Relaxed structures from a DFT study of the aqueous equilibrium [CrO3F]⁻ + HF ⇌ [CrO2F2(OH)]⁻

They can include metastable forms and fragments. Learned potentials proposed many of the starting structures.

A dissolved species (1 Cr, 2 F, 1 H and 3 O atoms, charge -1, singlet), relaxed in B3LYP-D4 in a continuum of water:
7
pbc="F F F"
Cr 0.223 -0.012 0.367
F -0.987 0.714 1.535
F 1.004 -0.657 -1.207
O -1.164 0.294 -0.803
O 1.38 1.017 0.648
O 0.44 -1.359 1.151
H -0.895 0.002 -1.691

A dissolved species with 12 outer waters (1 Cr, 2 F, 25 H and 15 O atoms, charge -1, singlet), relaxed in B3LYP-D4 in a continuum of water:
43
pbc="F F F"
Cr -1.47 -1.66 -0.377
F -2.921 -1.475 0.735
F -0.3 -1.598 -1.898
O -2.592 -0.88 -1.594
O -0.459 -0.867 0.517
O -1.275 -3.207 -0.217
H -2.177 -0.826 -2.472
O -1.285 2.052 3.322
H -0.48 2.299 2.812
H -1.957 1.893 2.633
O 2.351 0.74 0.594
H 1.892 0.79 -0.276
H 3.301 0.934 0.412
O -4.604 0.942 -1.128
H -3.877 0.336 -1.409
H -4.805 1.494 -1.899
O 1.876 -3.171 -1.362
H 2.539 -3.043 -2.057
H 1.112 -2.622 -1.637
O -3.053 1.335 1.148
H -3.709 1.443 0.425
H -2.961 0.367 1.209
O 0.841 2.833 1.669
H 1.45 2.104 1.409
H 0.202 2.859 0.918
O 0.823 0.876 -1.732
H 1.206 1.189 -2.565
H 0.465 -0.018 -1.921
O 5.068 1.006 0.147
H 5.531 1.566 0.788
H 5.29 0.076 0.408
O -1.003 2.559 -0.397
H -1.663 2.033 0.105
H -0.463 1.915 -0.903
O 2.71 -1.99 1.02
H 2.415 -2.418 0.183
H 2.491 -1.036 0.901
O 5.408 -1.624 0.868
H 5.763 -2.172 0.153
H 4.441 -1.849 0.913
O -5.725 -1.242 0.291
H -5.583 -0.435 -0.244
H -4.814 -1.509 0.508

A dissolved species with 12 outer waters (1 Cr, 2 F, 25 H and 15 O atoms, charge -1, singlet), relaxed in B3LYP-D4 in a continuum of water:
43
pbc="F F F"
Cr -0.057 -1.004 2.245
F -1.496 -1.987 2.762
F 1.367 -0.066 1.29
O -0.515 -1.454 0.595
O -0.488 0.349 2.938
O 1.027 -1.783 3.084
H 0.012 -1.133 -0.21
O 2.496 -3.97 1.833
H 1.933 -4.494 1.242
H 1.873 -3.411 2.333
O -1.778 -0.955 -3.087
H -1.856 0.02 -3.18
H -2.294 -1.153 -2.269
O 2.8 -2.22 -2.114
H 3.113 -2.034 -1.189
H 3.44 -1.779 -2.693
O -1.834 2.401 1.42
H -2.183 3.114 1.975
H -1.598 1.684 2.04
O -1.815 1.856 -2.939
H -1.995 2.519 -3.622
H -0.881 2.017 -2.636
O 3.417 -1.694 0.474
H 2.715 -1.068 0.753
H 3.176 -2.534 0.927
O 0.875 2.531 0.712
H -0.089 2.599 0.889
H 1.075 1.583 0.88
O 0.739 1.982 -2.041
H 0.802 2.312 -1.116
H 0.781 1.001 -1.934
O 0.56 -0.742 -1.672
H -0.197 -0.936 -2.28
H 1.328 -1.306 -1.943
O -3.045 -1.251 -0.605
H -2.219 -1.362 -0.087
H -3.225 -0.279 -0.571
O -3.415 1.484 -0.687
H -2.881 1.689 -1.488
H -2.888 1.836 0.064
O 1.262 2.793 3.562
H 0.733 2.005 3.763
H 1.227 2.838 2.584
